Relaxed structures from a DFT study of the D022 Al3Nb(112) / 7 atomic planes of N-terminated rock-salt TiN(111) / D022 Al3Nb(112) junction

They can include metastable forms and reference structures, such as a clean host or a free molecule. Learned potentials proposed many of the starting structures, and made any amorphous part.

The stack (Al84N40Nb28Ti30), relaxed in r2SCAN under constraints:
182
Lattice="5.343 0 0 0 15.1366 0 0 0 42" pbc="T T F"
Al 2.605 1.893 6.5
Nb 5.277 1.893 6.5
Al 1.269 4.415 6.5
Al 3.942 4.415 6.5
Al 2.605 6.938 6.5
Nb 5.277 6.938 6.5
Al 1.269 9.461 6.5
Al 3.942 9.461 6.5
Al 2.605 11.984 6.5
Nb 5.277 11.984 6.5
Al 1.269 14.506 6.5
Al 3.942 14.506 6.5
Nb 2.605 0.455 8.799
Al 5.277 0.455 8.799
Al 1.271 2.977 8.799
Al 3.94 2.977 8.799
Nb 2.605 5.5 8.799
Al 5.277 5.5 8.799
Al 1.271 8.023 8.799
Al 3.94 8.023 8.799
Nb 2.605 10.546 8.799
Al 5.277 10.546 8.799
Al 1.271 13.068 8.799
Al 3.94 13.068 8.799
Al 3.941 1.537 11.136
Al 1.269 1.585 11.05
Al 2.613 4.092 11.103
Nb 5.277 4.075 11.137
Al 1.275 6.613 11.1
Al 3.948 6.592 11.149
Al 2.614 9.15 11.117
Al 3.946 11.642 11.121
Al 1.26 11.657 11.095
Al 2.607 14.152 11.06
Nb 5.269 14.152 11.094
Nb 5.282 9.117 11.152
Al 1.264 0.123 13.168
Al 1.259 5.1 13.341
Nb 2.594 2.645 13.388
Nb 2.588 7.778 13.423
Al 1.305 10.274 13.38
Nb 2.581 12.835 13.382
Al 3.942 0.102 13.47
Al 5.263 2.579 13.493
Al 3.904 5.154 13.526
Al 5.266 7.636 13.503
Al 3.926 10.237 13.477
Al 5.252 12.729 13.486
Nb 1.307 0.083 15.788
Al 3.862 1.822 15.788
Al 1.395 3.204 15.819
Nb 1.412 6.241 15.784
Al 1.413 9.185 15.841
Al 1.441 12.15 15.814
Al 3.856 13.591 15.783
Al 3.84 7.796 15.856
N 3.198 0.132 16.794
N 0.326 1.729 16.751
N 0.313 7.78 16.779
N 0.627 10.7 16.825
N 0.323 13.625 16.771
N 0.519 4.62 16.869
N 3.126 6.244 16.897
N 3 3.072 16.975
N 3.027 9.142 16.965
N 3.034 12.301 16.976
Ti 4.805 6.117 17.997
Ti 4.817 0.108 18.052
Ti 2.171 1.595 18.139
Ti 4.92 3.219 18.058
Ti 2.264 4.659 18.089
Ti 4.878 9.237 18.09
Ti 2.278 10.74 18.115
Ti 4.882 12.249 18.063
Ti 2.143 13.783 18.115
Ti 2.178 7.684 18.215
N 1.269 0.123 19.294
N 3.974 1.638 19.289
N 1.303 3.145 19.302
N 4.004 4.649 19.29
N 1.3 6.16 19.288
N 3.998 7.703 19.295
N 1.296 9.234 19.299
N 4.015 10.721 19.283
N 1.313 12.227 19.306
N 3.978 13.745 19.303
Ti 3.091 0.123 20.5
Ti 0.395 1.606 20.5
Ti 3.069 3.152 20.482
Ti 0.436 4.687 20.495
Ti 3.138 6.169 20.5
Ti 0.419 7.691 20.5
Ti 3.043 9.213 20.5
Ti 0.403 10.696 20.505
Ti 3.113 12.23 20.518
Ti 0.443 13.776 20.5
N 4.913 0.122 21.706
N 2.204 1.637 21.697
N 4.868 3.155 21.694
N 2.167 4.661 21.717
N 4.886 6.148 21.701
N 2.184 7.679 21.704
N 4.882 9.222 21.711
N 2.178 10.732 21.71
N 4.879 12.237 21.697
N 2.208 13.744 21.71
Ti 4.003 7.698 22.785
Ti 1.365 0.138 22.947
Ti 4.038 1.599 22.885
Ti 1.3 3.133 22.936
Ti 3.904 4.642 22.885
Ti 1.304 6.145 22.91
Ti 3.918 10.723 22.911
Ti 1.261 12.164 22.942
Ti 4.01 13.787 22.861
Ti 1.377 9.265 23.003
N 3.148 3.081 24.024
N 3.155 6.241 24.034
N 3.182 12.31 24.025
N 3.055 9.138 24.103
N 0.32 10.761 24.131
N 2.983 0.114 24.206
N 0.515 1.756 24.229
N 0.211 4.682 24.175
N 0.525 7.602 24.221
N 0.513 13.653 24.249
Al 2.342 7.585 25.144
Nb 4.874 0.162 25.212
Al 2.326 1.791 25.217
Al 4.74 3.231 25.186
Al 4.768 6.197 25.158
Nb 4.77 9.141 25.215
Al 4.786 12.178 25.181
Al 2.32 13.56 25.212
Al 2.24 0.143 27.529
Al 0.93 2.654 27.514
Al 2.256 5.146 27.523
Al 0.916 7.746 27.497
Al 2.279 10.229 27.474
Al 0.919 12.802 27.506
Nb 3.6 2.547 27.617
Al 4.877 5.108 27.62
Nb 3.595 7.604 27.577
Nb 3.588 12.737 27.612
Al 4.924 10.282 27.659
Al 4.918 0.122 27.832
Nb 0.899 6.264 29.848
Nb 0.912 1.231 29.906
Al 3.575 1.23 29.94
Al 2.236 3.74 29.879
Al 4.921 3.725 29.905
Al 3.567 6.232 29.883
Al 2.234 8.79 29.851
Al 4.907 8.769 29.9
Nb 0.905 11.308 29.863
Al 3.569 11.29 29.897
Al 2.241 13.845 29.864
Al 4.913 13.797 29.95
Al 2.242 2.313 32.201
Al 4.911 2.313 32.201
Al 0.905 4.836 32.201
Nb 3.576 4.836 32.201
Al 2.242 7.359 32.201
Al 4.911 7.359 32.201
Al 0.905 9.882 32.201
Nb 3.576 9.882 32.201
Al 2.242 12.405 32.201
Al 4.911 12.405 32.201
Al 0.905 14.927 32.201
Nb 3.576 14.927 32.201
Al 2.239 0.875 34.5
Al 4.913 0.875 34.5
Nb 0.905 3.398 34.5
Al 3.576 3.398 34.5
Al 2.239 5.921 34.5
Al 4.913 5.921 34.5
Nb 0.905 8.444 34.5
Al 3.576 8.444 34.5
Al 2.239 10.967 34.5
Al 4.913 10.967 34.5
Nb 0.905 13.489 34.5
Al 3.576 13.489 34.5

The stack (Al84N40Nb28Ti30), relaxed in r2SCAN under constraints:
182
Lattice="5.343 0 0 0 15.1366 0 0 0 42" pbc="T T F"
Nb 0 2.144 6.5
Al 2.672 2.144 6.5
Al 1.335 4.667 6.5
Al 4.008 4.667 6.5
Nb 0 7.19 6.5
Al 2.672 7.19 6.5
Al 1.335 9.713 6.5
Al 4.008 9.713 6.5
Nb 0 12.236 6.5
Al 2.672 12.236 6.5
Al 1.335 14.758 6.5
Al 4.008 14.758 6.5
Al 0 0.706 8.799
Nb 2.672 0.706 8.799
Al 1.337 3.229 8.799
Al 4.006 3.229 8.799
Al 0 5.752 8.799
Nb 2.672 5.752 8.799
Al 1.337 8.275 8.799
Al 4.006 8.275 8.799
Al 0 10.798 8.799
Nb 2.672 10.798 8.799
Al 1.337 13.32 8.799
Al 4.006 13.32 8.799
Al 1.331 1.836 11.079
Al 4.011 1.809 11.122
Al 2.677 4.335 11.092
Nb 5.342 4.328 11.112
Al 1.331 6.87 11.091
Al 2.675 9.392 11.117
Al 1.331 11.903 11.095
Al 4.013 11.891 11.111
Nb 0.005 14.416 11.113
Al 2.679 14.425 11.062
Al 4.006 6.836 11.162
Nb 5.342 9.373 11.169
Al 1.358 0.399 13.269
Al 1.316 5.369 13.286
Nb 2.637 13.075 13.341
Al 4.011 0.353 13.407
Nb 2.649 2.919 13.383
Nb 2.636 8.004 13.412
Al 1.355 10.501 13.432
Al 5.303 12.966 13.429
Al 5.306 2.886 13.482
Al 5.311 7.858 13.521
Al 3.974 10.475 13.46
Al 3.962 5.393 13.563
Al 1.167 0.191 15.81
Al 3.814 1.847 15.81
Al 1.33 3.227 15.844
Nb 1.331 6.262 15.809
Al 1.332 9.228 15.827
Nb 1.32 12.215 15.805
Al 3.78 13.809 15.769
Al 3.77 7.861 15.87
N 2.942 0.217 16.745
N 0.286 1.708 16.732
N 0.243 13.855 16.747
N 0.232 7.817 16.787
N 0.427 4.66 16.864
N 3.05 6.303 16.905
N 0.401 10.68 16.928
N 3.015 12.356 16.914
N 2.943 3.116 16.987
N 2.916 9.189 16.989
Ti 4.712 6.168 18.006
Ti 4.698 12.233 18.026
Ti 4.811 3.331 18.068
Ti 2.178 4.725 18.103
Ti 4.831 9.344 18.086
Ti 2.176 10.77 18.103
Ti 4.785 0.149 18.168
Ti 2.114 1.696 18.225
Ti 2.089 7.726 18.23
Ti 2.046 13.788 18.178
N 1.178 0.185 19.304
N 3.89 1.676 19.287
N 1.203 3.193 19.313
N 3.907 4.708 19.318
N 1.208 6.209 19.305
N 3.891 7.748 19.321
N 1.192 9.268 19.329
N 3.898 10.76 19.323
N 1.212 12.284 19.303
N 3.871 13.799 19.308
Ti 2.909 0.161 20.486
Ti 0.261 1.658 20.504
Ti 2.985 3.189 20.509
Ti 0.359 4.73 20.494
Ti 3.044 6.213 20.533
Ti 0.288 7.716 20.527
Ti 2.928 9.264 20.497
Ti 0.325 10.761 20.527
Ti 3.046 12.288 20.542
Ti 0.327 13.835 20.494
N 4.785 0.17 21.719
N 2.093 1.684 21.72
N 4.778 3.203 21.722
N 2.06 4.711 21.747
N 4.787 6.192 21.72
N 2.092 7.733 21.71
N 4.773 9.272 21.721
N 2.08 10.783 21.72
N 4.78 12.282 21.719
N 2.091 13.786 21.725
Ti 3.918 7.747 22.826
Ti 3.941 1.637 22.918
Ti 3.811 4.718 22.887
Ti 1.184 6.214 22.929
Ti 3.794 10.752 22.929
Ti 1.143 12.198 22.949
Ti 3.894 13.831 22.868
Ti 1.282 0.191 22.999
Ti 1.2 3.175 22.953
Ti 1.275 9.302 23.016
N 3.036 3.127 24.029
N 3.07 12.357 24.033
N 3.051 6.287 24.058
N 2.95 9.186 24.124
N 0.21 10.811 24.14
N 2.878 0.16 24.223
N 0.413 1.807 24.249
N 0.104 4.727 24.194
N 0.42 7.647 24.238
N 0.406 13.702 24.268
Nb 4.744 0.21 25.223
Al 2.213 1.865 25.243
Al 4.625 3.283 25.199
Al 4.661 6.239 25.184
Al 2.239 7.635 25.165
Nb 4.667 9.189 25.233
Al 4.676 12.229 25.194
Al 2.207 13.588 25.233
Al 2.129 0.199 27.547
Al 0.814 2.715 27.534
Al 2.141 5.208 27.541
Al 0.804 7.806 27.513
Al 2.163 10.284 27.485
Al 0.802 12.855 27.525
Nb 3.485 2.606 27.633
Al 4.764 5.167 27.644
Nb 3.483 7.662 27.599
Nb 3.473 12.795 27.626
Al 4.808 10.338 27.677
Al 4.808 0.181 27.846
Nb 0.797 1.291 29.924
Al 2.12 3.802 29.897
Al 4.806 3.786 29.924
Nb 0.784 6.326 29.867
Al 3.452 6.294 29.901
Al 4.792 8.83 29.918
Al 2.118 8.852 29.868
Nb 0.789 11.369 29.881
Al 3.453 11.35 29.914
Al 2.123 13.905 29.882
Al 3.46 1.289 29.955
Al 4.797 13.858 29.967
Al 2.126 2.377 32.219
Al 4.795 2.377 32.219
Al 0.789 4.9 32.219
Nb 3.46 4.9 32.219
Al 2.126 7.423 32.219
Al 4.795 7.423 32.219
Al 0.789 9.945 32.219
Nb 3.46 9.945 32.219
Al 2.126 12.468 32.219
Al 4.795 12.468 32.219
Al 0.789 14.991 32.219
Nb 3.46 14.991 32.219
Al 2.123 0.939 34.518
Al 4.797 0.939 34.518
Nb 0.789 3.462 34.518
Al 3.46 3.462 34.518
Al 2.123 5.985 34.518
Al 4.797 5.985 34.518
Nb 0.789 8.507 34.518
Al 3.46 8.507 34.518
Al 2.123 11.03 34.518
Al 4.797 11.03 34.518
Nb 0.789 13.553 34.518
Al 3.46 13.553 34.518

The stack (Al84N40Nb28Ti30), relaxed in r2SCAN under constraints:
182
Lattice="5.343 0 0 0 15.1366 0 0 0 42" pbc="T T F"
Al 0.185 1.998 6.5
Al 2.854 1.998 6.5
Nb 1.52 4.521 6.5
Al 4.191 4.521 6.5
Al 0.185 7.043 6.5
Al 2.854 7.043 6.5
Nb 1.52 9.566 6.5
Al 4.191 9.566 6.5
Al 0.185 12.089 6.5
Al 2.854 12.089 6.5
Nb 1.52 14.612 6.5
Al 4.191 14.612 6.5
Al 0.183 0.56 8.799
Al 2.857 0.56 8.799
Al 1.52 3.083 8.799
Nb 4.191 3.083 8.799
Al 0.183 5.605 8.799
Al 2.857 5.605 8.799
Al 1.52 8.128 8.799
Nb 4.191 8.128 8.799
Al 0.183 10.651 8.799
Al 2.857 10.651 8.799
Al 1.52 13.174 8.799
Nb 4.191 13.174 8.799
Nb 1.515 1.674 11.145
Al 4.185 1.661 11.085
Al 0.196 4.189 11.095
Al 2.863 4.18 11.102
Nb 1.528 6.692 11.131
Al 4.203 6.711 11.097
Al 0.175 9.249 11.1
Al 2.845 9.24 11.095
Nb 1.509 11.749 11.121
Al 4.187 11.78 11.102
Al 2.836 14.296 11.101
Al 0.181 14.264 11.151
Al 2.873 7.744 13.332
Nb 4.154 10.36 13.346
Al 2.862 12.881 13.336
Nb 4.172 0.329 13.373
Al 2.904 2.741 13.422
Al 0.121 2.752 13.364
Al 1.573 5.165 13.447
Nb 4.245 5.311 13.418
Al 0.214 7.843 13.353
Al 1.495 0.203 13.526
Al 1.509 10.383 13.541
Al 0.16 12.842 13.58
Nb 2.778 9.036 15.714
Al 2.928 5.786 15.84
Al 0.144 10.398 15.809
Al 0.052 1.184 15.875
Al 0.003 4.341 15.866
Al 0.116 7.242 15.857
Nb 2.73 11.842 15.869
Al 2.898 14.985 15.87
N 0.805 2.819 16.793
N 1.094 5.816 16.763
N 3.74 7.294 16.865
N 0.918 8.812 16.858
N 0.962 11.847 16.931
N 1.135 15.044 16.874
N 3.742 1.212 16.97
N 3.727 4.422 16.991
N 3.802 10.401 17
N 3.573 13.459 16.952
Ti 1.893 1.383 18.089
Ti 4.481 2.777 18.09
Ti 1.944 4.268 18.094
Ti 1.957 7.381 18.135
Ti 4.587 8.91 18.132
Ti 4.623 11.933 18.07
Ti 1.811 13.464 18.094
Ti 1.948 10.372 18.159
Ti 4.522 14.851 18.197
Ti 4.538 5.843 18.289
N 0.1 1.31 19.294
N 2.765 2.82 19.303
N 0.108 4.332 19.312
N 2.776 5.846 19.319
N 0.142 7.374 19.327
N 2.809 8.846 19.334
N 2.78 11.913 19.332
N 0.105 13.408 19.33
N 2.766 14.936 19.328
N 0.123 10.383 19.36
Ti 3.634 1.349 20.512
Ti 0.998 2.823 20.48
Ti 3.615 4.302 20.518
Ti 1.064 5.875 20.55
Ti 0.99 11.938 20.522
Ti 3.69 13.375 20.545
Ti 1.012 14.941 20.505
Ti 3.681 7.354 20.587
Ti 1.044 8.828 20.557
Ti 3.667 10.372 20.563
N 1.87 1.331 21.734
N 4.537 2.803 21.741
N 1.902 4.33 21.749
N 1.913 10.377 21.74
N 4.574 11.906 21.737
N 1.9 13.401 21.735
N 4.556 14.93 21.707
N 4.571 5.845 21.756
N 1.913 7.356 21.765
N 4.579 8.867 21.774
Ti 0.14 4.333 22.779
Ti 0.093 1.267 22.935
Ti 2.722 2.796 22.933
Ti 0.157 10.462 22.871
Ti 2.731 14.941 22.908
Ti 2.734 5.909 22.974
Ti 0.198 7.4 22.978
Ti 2.787 8.794 22.978
Ti 2.868 11.85 22.973
Ti 0.056 13.38 22.998
N 0.952 5.755 24.076
N 0.937 8.965 24.098
N 1.106 11.855 24.116
N 3.717 13.467 24.137
N 0.877 14.912 24.067
N 3.76 1.365 24.209
N 0.939 2.882 24.203
N 3.544 10.269 24.194
N 3.585 4.361 24.305
N 3.874 7.358 24.275
Al 4.562 2.934 25.21
Al 1.751 4.391 25.228
Al 4.676 5.836 25.202
Al 4.627 8.993 25.193
Al 1.781 10.328 25.197
Nb 1.95 13.471 25.199
Al 4.534 14.918 25.259
Nb 1.899 1.14 25.356
Al 3.185 9.976 27.542
Al 4.52 12.474 27.488
Al 3.171 14.933 27.527
Al 3.108 5.014 27.62
Al 1.777 7.439 27.647
Al 4.468 2.337 27.715
Al 1.809 2.436 27.737
Nb 0.436 4.868 27.651
Al 4.559 7.427 27.705
Nb 0.509 9.85 27.696
Al 1.819 12.435 27.733
Nb 0.527 14.957 27.721
Nb 3.153 3.488 29.938
Nb 3.166 8.505 29.924
Al 4.499 11.052 29.917
Nb 3.172 13.566 29.947
Al 1.834 0.94 29.974
Al 4.504 0.93 29.968
Al 0.478 3.469 29.971
Al 1.818 5.999 29.966
Al 4.485 5.991 29.973
Al 0.495 8.519 29.983
Al 1.844 11.02 29.967
Al 0.494 13.535 29.966
Nb 0.489 2.051 32.269
Al 3.16 2.051 32.269
Al 1.824 4.574 32.269
Al 4.497 4.574 32.269
Nb 0.489 7.097 32.269
Al 3.16 7.097 32.269
Al 1.824 9.619 32.269
Al 4.497 9.619 32.269
Nb 0.489 12.142 32.269
Al 3.16 12.142 32.269
Al 1.824 14.665 32.269
Al 4.497 14.665 32.269
Al 0.489 0.613 34.568
Nb 3.16 0.613 34.568
Al 1.826 3.136 34.568
Al 4.495 3.136 34.568
Al 0.489 5.659 34.568
Nb 3.16 5.659 34.568
Al 1.826 8.181 34.568
Al 4.495 8.181 34.568
Al 0.489 10.704 34.568
Nb 3.16 10.704 34.568
Al 1.826 13.227 34.568
Al 4.495 13.227 34.568

The stack (Al84N40Nb28Ti30), relaxed in r2SCAN under constraints:
182
Lattice="5.343 0 0 0 15.1366 0 0 0 42" pbc="T T F"
Nb 0 2.144 6.5
Al 2.672 2.144 6.5
Al 1.335 4.667 6.5
Al 4.008 4.667 6.5
Nb 0 7.19 6.5
Al 2.672 7.19 6.5
Al 1.335 9.713 6.5
Al 4.008 9.713 6.5
Nb 0 12.236 6.5
Al 2.672 12.236 6.5
Al 1.335 14.758 6.5
Al 4.008 14.758 6.5
Al 0 0.706 8.799
Nb 2.672 0.706 8.799
Al 1.337 3.229 8.799
Al 4.006 3.229 8.799
Al 0 5.752 8.799
Nb 2.672 5.752 8.799
Al 1.337 8.275 8.799
Al 4.006 8.275 8.799
Al 0 10.798 8.799
Nb 2.672 10.798 8.799
Al 1.337 13.32 8.799
Al 4.006 13.32 8.799
Al 4.01 1.826 11.089
Al 2.667 4.347 11.115
Al 1.33 6.846 11.111
Al 4.011 6.857 11.095
Al 2.663 9.381 11.063
Nb 5.338 9.371 11.113
Al 1.331 11.9 11.123
Al 4.011 11.928 11.079
Nb 0 14.419 11.111
Al 2.664 14.425 11.091
Al 1.336 1.79 11.162
Nb 0 4.329 11.168
Al 4.022 0.326 13.28
Nb 2.707 8.03 13.343
Al 3.983 10.491 13.269
Nb 2.703 2.959 13.409
Al 3.986 5.453 13.431
Al 0.04 7.923 13.429
Al 1.329 10.444 13.41
Nb 2.693 13.011 13.385
Al 0.028 2.811 13.522
Al 1.367 5.43 13.46
Al 0.036 12.981 13.484
Al 1.375 0.348 13.566
Nb 4.011 1.2 15.811
Al 4.009 4.172 15.825
Nb 4.028 7.156 15.801
Al 1.57 8.75 15.773
Al 4.184 10.263 15.809
Al 1.531 11.924 15.813
Al 4.009 13.303 15.844
Al 1.572 2.803 15.866
N 5.109 8.795 16.75
N 2.409 10.296 16.747
N 5.057 11.786 16.733
N 5.105 2.756 16.788
N 2.286 1.242 16.9
N 4.94 5.614 16.929
N 2.333 7.294 16.912
N 4.913 14.736 16.866
N 2.426 4.126 16.99
N 2.398 13.192 16.993
Ti 0.63 1.111 17.997
Ti 0.646 7.16 18.02
Ti 0.506 4.272 18.088
Ti 3.161 5.712 18.1
Ti 0.528 13.411 18.064
Ti 3.158 14.806 18.1
Ti 3.258 2.665 18.218
Ti 3.305 8.726 18.176
Ti 0.566 10.225 18.176
Ti 3.251 11.766 18.221
N 4.111 1.149 19.307
N 1.441 2.684 19.319
N 4.146 4.202 19.334
N 1.447 5.687 19.321
N 4.139 7.214 19.299
N 1.483 8.735 19.307
N 4.179 10.265 19.307
N 1.463 11.747 19.286
N 4.139 13.265 19.313
N 1.425 14.784 19.319
Ti 2.249 1.166 20.541
Ti 2.406 4.182 20.495
Ti 5.026 5.7 20.517
Ti 2.302 7.218 20.539
Ti 5.012 8.762 20.478
Ti 2.46 10.235 20.494
Ti 5.085 11.729 20.545
Ti 2.355 13.269 20.517
Ti 4.967 14.809 20.49
Ti 5.04 2.639 20.556
N 0.53 1.135 21.728
N 3.226 2.665 21.728
N 0.57 4.187 21.736
N 3.262 5.713 21.713
N 0.563 7.199 21.7
N 3.268 8.717 21.716
N 0.598 10.252 21.728
N 3.284 11.754 21.716
N 0.569 13.272 21.722
N 3.246 14.79 21.748
Ti 1.451 8.735 22.816
Ti 1.458 14.771 22.813
Ti 4.143 1.175 22.858
Ti 1.404 2.675 22.859
Ti 1.547 5.688 22.934
Ti 4.203 7.128 22.946
Ti 1.551 11.731 22.935
Ti 4.062 4.24 23.014
Ti 4.079 10.29 23.038
Ti 4.18 13.126 22.971
N 2.283 7.274 24.045
N 2.31 13.345 24.041
N 2.376 4.107 24.122
N 5.111 5.786 24.105
N 2.422 10.158 24.135
N 4.947 8.644 24.247
N 5.139 11.801 24.168
N 2.299 1.105 24.288
N 4.943 2.606 24.285
N 4.995 14.751 24.302
Al 0.523 1.137 25.225
Nb 0.68 4.245 25.234
Al 0.7 7.229 25.209
Al 3.137 8.598 25.168
Nb 0.698 10.199 25.225
Al 0.7 13.233 25.191
Al 3.177 14.614 25.222
Al 3.139 2.651 25.262
Al 4.681 8.594 27.513
Al 3.334 11.058 27.47
Al 3.381 0.961 27.625
Al 4.67 3.483 27.606
Al 0.724 5.951 27.604
Al 3.343 5.976 27.575
Nb 2.006 8.446 27.626
Al 4.673 13.562 27.552
Nb 2.004 3.374 27.692
Nb 2.016 13.533 27.652
Al 0.728 0.915 27.766
Al 0.688 11.08 27.754
Nb 4.715 2.033 29.921
Al 0.699 4.548 29.94
Al 3.38 4.559 29.923
Al 2.043 7.059 29.92
Nb 4.709 7.076 29.866
Al 0.7 9.579 29.946
Al 3.374 9.615 29.873
Al 2.045 12.116 29.944
Nb 4.711 12.122 29.923
Al 3.378 14.642 29.912
Al 2.047 2.024 29.972
Al 0.699 14.614 29.956
Nb 2.038 0.607 32.236
Al 4.709 0.607 32.236
Al 0.703 3.13 32.236
Al 3.372 3.13 32.236
Nb 2.038 5.653 32.236
Al 4.709 5.653 32.236
Al 0.703 8.176 32.236
Al 3.372 8.176 32.236
Nb 2.038 10.699 32.236
Al 4.709 10.699 32.236
Al 0.703 13.221 32.236
Al 3.372 13.221 32.236
Al 0.701 1.692 34.535
Al 3.375 1.692 34.535
Al 2.038 4.215 34.535
Nb 4.709 4.215 34.535
Al 0.701 6.738 34.535
Al 3.375 6.738 34.535
Al 2.038 9.261 34.535
Nb 4.709 9.261 34.535
Al 0.701 11.783 34.535
Al 3.375 11.783 34.535
Al 2.038 14.306 34.535
Nb 4.709 14.306 34.535

The stack (Al84N40Nb28Ti30), relaxed in r2SCAN under constraints:
182
Lattice="5.343 0 0 0 15.1366 0 0 0 42" pbc="T T F"
Al 0.177 1.988 6.5
Al 2.846 1.988 6.5
Nb 1.512 4.511 6.5
Al 4.183 4.511 6.5
Al 0.177 7.034 6.5
Al 2.846 7.034 6.5
Nb 1.512 9.557 6.5
Al 4.183 9.557 6.5
Al 0.177 12.079 6.5
Al 2.846 12.079 6.5
Nb 1.512 14.602 6.5
Al 4.183 14.602 6.5
Al 0.175 0.55 8.799
Al 2.849 0.55 8.799
Al 1.512 3.073 8.799
Nb 4.183 3.073 8.799
Al 0.175 5.596 8.799
Al 2.849 5.596 8.799
Al 1.512 8.119 8.799
Nb 4.183 8.119 8.799
Al 0.175 10.641 8.799
Al 2.849 10.641 8.799
Al 1.512 13.164 8.799
Nb 4.183 13.164 8.799
Nb 1.506 1.664 11.144
Al 4.176 1.65 11.084
Al 0.188 4.179 11.097
Al 2.855 4.17 11.103
Nb 1.522 6.681 11.13
Al 4.197 6.7 11.097
Al 0.166 9.241 11.098
Al 2.837 9.23 11.096
Nb 1.5 11.739 11.121
Al 4.178 11.774 11.101
Al 0.172 14.255 11.149
Al 2.827 14.285 11.103
Al 2.88 7.742 13.333
Nb 4.151 10.355 13.338
Al 2.852 12.868 13.343
Nb 4.16 0.317 13.372
Al 0.112 2.738 13.365
Al 2.895 2.728 13.421
Al 1.566 5.159 13.445
Nb 4.238 5.3 13.424
Al 0.218 7.834 13.351
Al 1.483 0.192 13.524
Al 1.505 10.369 13.541
Al 0.149 12.83 13.572
Nb 2.711 8.972 15.74
Al 2.899 5.72 15.843
Al 0.076 7.152 15.835
Al 0.099 10.384 15.796
Al 0.035 1.145 15.885
Al 5.315 4.278 15.869
Nb 2.705 11.805 15.871
Al 2.876 14.948 15.862
N 0.778 2.768 16.808
N 1.065 5.748 16.761
N 0.876 8.752 16.834
N 3.706 7.234 16.851
N 0.933 11.8 16.935
N 3.545 13.412 16.941
N 1.109 14.992 16.869
N 3.723 1.16 16.976
N 3.694 4.353 16.987
N 3.776 10.349 16.98
Ti 1.869 1.277 18.131
Ti 4.46 2.724 18.105
Ti 1.908 4.194 18.088
Ti 1.924 7.309 18.144
Ti 4.577 8.846 18.089
Ti 1.912 10.298 18.133
Ti 4.589 11.875 18.087
Ti 1.777 13.42 18.087
Ti 4.471 14.787 18.185
Ti 4.508 5.784 18.281
N 0.077 1.248 19.318
N 2.754 2.758 19.314
N 0.089 4.256 19.31
N 2.747 5.755 19.313
N 0.105 7.314 19.315
N 2.775 8.803 19.319
N 0.089 10.327 19.342
N 2.754 11.856 19.326
N 0.072 13.344 19.338
N 2.731 14.875 19.331
Ti 3.611 1.261 20.525
Ti 1.009 2.794 20.505
Ti 1.027 5.794 20.502
Ti 3.619 7.308 20.518
Ti 0.973 8.785 20.523
Ti 1 11.839 20.515
Ti 3.633 13.361 20.537
Ti 0.986 14.852 20.493
Ti 3.627 4.249 20.551
Ti 3.637 10.301 20.576
N 4.536 2.753 21.736
N 1.891 4.259 21.745
N 4.542 5.775 21.73
N 4.55 8.822 21.731
N 1.887 10.319 21.724
N 4.538 11.833 21.731
N 4.491 14.86 21.712
N 1.845 1.251 21.765
N 1.89 7.294 21.75
N 1.846 13.338 21.756
Ti 0.094 7.305 22.811
Ti 0.021 1.233 22.902
Ti 0.185 4.22 22.924
Ti 2.715 5.706 22.941
Ti 2.758 8.868 22.926
Ti 0.204 10.355 22.937
Ti 0.023 13.346 22.926
Ti 2.715 11.807 23.012
Ti 2.648 14.855 22.99
Ti 2.695 2.781 23.064
N 0.883 2.75 24.145
N 3.768 4.298 24.072
N 0.932 5.889 24.126
N 0.918 8.706 24.11
N 3.766 10.287 24.069
N 0.811 14.866 24.139
N 3.723 1.321 24.199
N 0.887 11.839 24.163
N 3.736 13.265 24.206
N 3.634 7.287 24.305
Al 1.814 7.315 25.128
Al 4.46 14.873 25.14
Al 4.588 5.725 25.184
Al 4.572 8.854 25.196
Nb 1.87 1.195 25.319
Al 4.598 2.993 25.286
Al 4.589 11.582 25.287
Nb 1.878 13.38 25.278
Al 1.75 4.775 27.373
Al 1.758 9.809 27.361
Al 0.402 7.309 27.549
Al 0.442 2.248 27.648
Al 3.108 7.316 27.578
Al 0.447 12.36 27.646
Al 3.112 2.27 27.66
Nb 4.431 4.695 27.68
Nb 4.437 9.828 27.688
Al 3.125 12.34 27.661
Nb 4.431 14.812 27.702
Al 1.768 14.909 27.687
Nb 1.759 3.349 29.916
Al 0.43 5.866 29.882
Al 3.084 5.866 29.892
Nb 1.755 8.388 29.884
Al 4.427 8.375 29.927
Al 0.435 10.899 29.912
Al 3.081 10.897 29.915
Al 4.432 13.397 29.944
Al 0.425 0.831 29.954
Al 3.094 0.83 29.955
Al 4.431 3.353 29.955
Nb 1.76 13.444 29.963
Al 1.759 1.926 32.236
Nb 4.43 1.926 32.236
Al 0.422 4.449 32.236
Al 3.096 4.449 32.236
Al 1.759 6.972 32.236
Nb 4.43 6.972 32.236
Al 0.422 9.495 32.236
Al 3.096 9.495 32.236
Al 1.759 12.018 32.236
Nb 4.43 12.018 32.236
Al 0.422 14.54 32.236
Al 3.096 14.54 32.236
Nb 1.759 0.488 34.535
Al 4.43 0.488 34.535
Al 0.424 3.011 34.535
Al 3.093 3.011 34.535
Nb 1.759 5.534 34.535
Al 4.43 5.534 34.535
Al 0.424 8.057 34.535
Al 3.093 8.057 34.535
Nb 1.759 10.58 34.535
Al 4.43 10.58 34.535
Al 0.424 13.102 34.535
Al 3.093 13.102 34.535
